Relaxed crystal structures

BaGdAgTe3 (Cmcm), relaxed in r2SCAN:
{"group": "Cmcm", "cell": {"a": 4.549, "b": 15.141, "c": 11.556}, "sites": [["Ag", "4c", 0, 0.4698, 0.25], ["Ba", "4c", 0, 0.7546, 0.25], ["Gd", "4a", 0, 0, 0], ["Te", "4c", 0, 0.0799, 0.25], ["Te", "8f", 0, 0.3616, 0.0539]]}

BaSrGdBiO6 (P-1), relaxed in r2SCAN:
{"group": "P-1", "cell": {"a": 6.042, "b": 6.071, "c": 8.554, "alpha": 89.82, "beta": 89.77, "gamma": 89.86}, "sites": [["Ba", "2i", 0.0059, 0.5238, 0.2503], ["Sr", "2i", 0.4925, 0.0322, 0.2489], ["Gd", "1a", 0, 0, 0], ["Gd", "1h", 0.5, 0.5, 0.5], ["Bi", "1b", 0, 0, 0.5], ["Bi", "1e", 0.5, 0.5, 0], ["O", "2i", 0.0849, -0.0003, 0.7397], ["O", "2i", 0.2101, 0.2711, 0.4654], ["O", "2i", 0.2266, 0.291, 0.0304], ["O", "2i", 0.2745, 0.7944, 0.4514], ["O", "2i", 0.3006, 0.7797, 0.0467], ["O", "2i", 0.4353, 0.5396, 0.7598]]}

BaGd2Te4 (Pnma), relaxed in r2SCAN:
{"group": "Pnma", "cell": {"a": 13.849, "b": 4.52, "c": 16.391}, "sites": [["Ba", "4c", 0.2393, 0.25, 0.1681], ["Gd", "4c", 0.0605, 0.25, 0.3902], ["Gd", "4c", 0.0817, 0.25, 0.9031], ["Te", "4c", 0.0899, 0.25, 0.5769], ["Te", "4c", 0.2952, 0.25, 0.8358], ["Te", "4c", 0.3724, 0.25, 0.529], ["Te", "4c", 0.4732, 0.25, 0.2841]]}

BaGd2MgO5 (Immm), relaxed in r2SCAN:
{"group": "Immm", "cell": {"a": 3.797, "b": 5.841, "c": 11.497}, "sites": [["Ba", "2a", 0, 0, 0], ["Gd", "4j", 0.5, 0, 0.2951], ["Mg", "2c", 0.5, 0.5, 0], ["O", "2d", 0.5, 0, 0.5], ["O", "8l", 0, 0.2401, 0.3532]]}

BaGd2NiO5 (Immm), relaxed in HSE06:
{"group": "Immm", "cell": {"a": 3.791, "b": 5.818, "c": 11.455}, "sites": [["Ba", "2a", 0, 0, 0], ["Gd", "4j", 0.5, 0, 0.2972], ["Ni", "2c", 0.5, 0.5, 0], ["O", "2d", 0.5, 0, 0.5], ["O", "8l", 0, 0.2406, 0.3528]]}

BaGd2CuO5 (Pnma), relaxed in r2SCAN:
{"group": "Pnma", "cell": {"a": 12.281, "b": 5.721, "c": 7.239}, "sites": [["Ba", "4c", 0.0944, 0.25, 0.0683], ["Gd", "4c", 0.212, 0.25, 0.6134], ["Gd", "4c", 0.4258, 0.25, 0.8953], ["Cu", "4c", 0.3393, 0.25, 0.2829], ["O", "4c", 0.401, 0.25, 0.5781], ["O", "8d", 0.0673, 0.5098, 0.6674], ["O", "8d", 0.2279, 0.0072, 0.3513]]}
